Relaxed structures: Fm-3m Pd(100) on P4/nmm LaSF(101)

4 cells of Pd(100) on 1 of LaSF(101), with [001] along [010]; the film is strained by +3.6% and +2.9% in the plane and −5.2% along its normal. The learned potential PET-MAD placed the film on the substrate, for up to three pairs of terminations. DFT then relaxed up to 6 Å on each side of the interface, with the rest of the substrate held and the rest of the film rigid, and the same atoms of each slab alone.

The interface (12 F, 12 La, 24 Pd and 12 S atoms), relaxed in r2SCAN+rVV10:
60
Lattice="4.0386 0 0 0 8.023 0 0 0 44.8" pbc="T T F"
S 2.026 1.739 7.021
F 2.014 5.128 7.48
La 0.004 3.432 8.151
La 2.018 7.359 8.497
F 4.035 6.023 9.062
S 4.038 0.999 9.802
S 2.02 3.841 10.407
F 2.02 6.922 10.975
La 0 5.497 11.753
La 2.02 1.307 11.928
F 0 7.914 12.724
S 0 2.993 13.254
S 2.019 5.829 13.939
F 2.019 0.908 14.469
La 0 7.556 15.27
La 2.019 3.299 15.413
F 0 1.924 16.214
S 0 5.026 16.744
S 2.019 7.862 17.429
F 2.019 2.941 17.959
La 0 1.566 18.76
La 2.019 5.332 18.902
F 0 3.957 19.703
S 0 7.059 20.233
S 2.019 1.872 20.918
F 2.019 4.974 21.448
La 0 3.603 22.25
La 2.02 7.374 22.381
F 0.001 5.977 23.185
S 0.001 1.093 23.65
S 2.02 3.877 24.5
F 2.02 6.913 24.95
La 0.001 5.632 25.757
La 2.021 1.282 25.893
F 0.001 7.96 26.257
S 0.003 3.066 27.401
Pd 2.022 3.171 28.609
Pd 0.004 5.249 28.57
Pd 2.023 7.146 28.583
Pd 0.004 1.067 28.685
Pd 2.023 1.102 30.528
Pd 0.004 3.163 30.498
Pd 2.023 5.185 30.51
Pd 0.004 7.137 30.486
Pd 0.004 1.141 32.34
Pd 2.023 3.146 32.324
Pd 0.004 5.132 32.346
Pd 2.023 7.15 32.351
Pd 2.023 1.132 34.16
Pd 0.004 3.138 34.16
Pd 2.023 5.144 34.16
Pd 0.004 7.149 34.16
Pd 0.004 1.133 35.986
Pd 2.023 3.139 35.986
Pd 0.004 5.144 35.986
Pd 2.023 7.15 35.986
Pd 2.024 1.133 37.804
Pd 0.004 3.138 37.804
Pd 2.024 5.144 37.804
Pd 0.004 7.15 37.804

The slab of P4/nmm LaSF(101) alone (12 F, 12 La and 12 S atoms), relaxed in r2SCAN+rVV10:
36
Lattice="4.0386 0 0 0 8.023 0 0 0 33.6" pbc="T T F"
S 2.026 1.739 6.739
F 2.014 5.128 7.198
La 0.004 3.432 7.87
La 2.018 7.359 8.216
F 4.035 6.023 8.781
S 4.038 0.999 9.521
S 2.02 3.841 10.126
F 2.02 6.922 10.694
La 0 5.497 11.472
La 2.02 1.307 11.646
F 0 7.914 12.443
S 0 2.993 12.973
S 2.019 5.829 13.658
F 2.019 0.908 14.188
La 0 7.556 14.989
La 2.019 3.299 15.132
F 0 1.924 15.932
S 0 5.026 16.462
S 2.019 7.862 17.147
F 2.019 2.941 17.677
La 0 1.566 18.478
La 2.019 5.332 18.621
F 0 3.957 19.422
S 0 7.059 19.952
S 2.019 1.872 20.637
F 2.019 4.974 21.167
La 0 3.574 21.953
La 2.019 7.382 22.133
F 4.038 5.978 22.916
S 0 1.031 23.484
S 2.018 3.897 24.084
F 2.017 6.881 24.843
La 4.037 5.567 25.388
La 2.021 1.469 25.729
F 4.035 7.795 26.421
S 0 3.151 26.85

The strained slab of Fm-3m Pd(100) alone (24 Pd atoms), relaxed in r2SCAN+rVV10:
24
Lattice="4.0386 0 0 0 8.023 0 0 0 22.4" pbc="T T F"
Pd 0.006 1.162 6.656
Pd 2.025 3.168 6.656
Pd 0.006 5.175 6.657
Pd 2.025 7.179 6.656
Pd 2.024 1.162 8.486
Pd 0.005 3.167 8.485
Pd 2.024 5.173 8.486
Pd 0.005 7.18 8.486
Pd 0.005 1.162 10.298
Pd 2.024 3.167 10.297
Pd 0.005 5.173 10.297
Pd 2.024 7.179 10.298
Pd 2.024 1.161 12.116
Pd 0.005 3.167 12.116
Pd 2.024 5.173 12.116
Pd 0.005 7.179 12.116
Pd 0.005 1.162 13.943
Pd 2.024 3.168 13.943
Pd 0.005 5.174 13.943
Pd 2.024 7.179 13.943
Pd 2.025 1.162 15.76
Pd 0.005 3.168 15.76
Pd 2.025 5.174 15.76
Pd 0.005 7.179 15.76
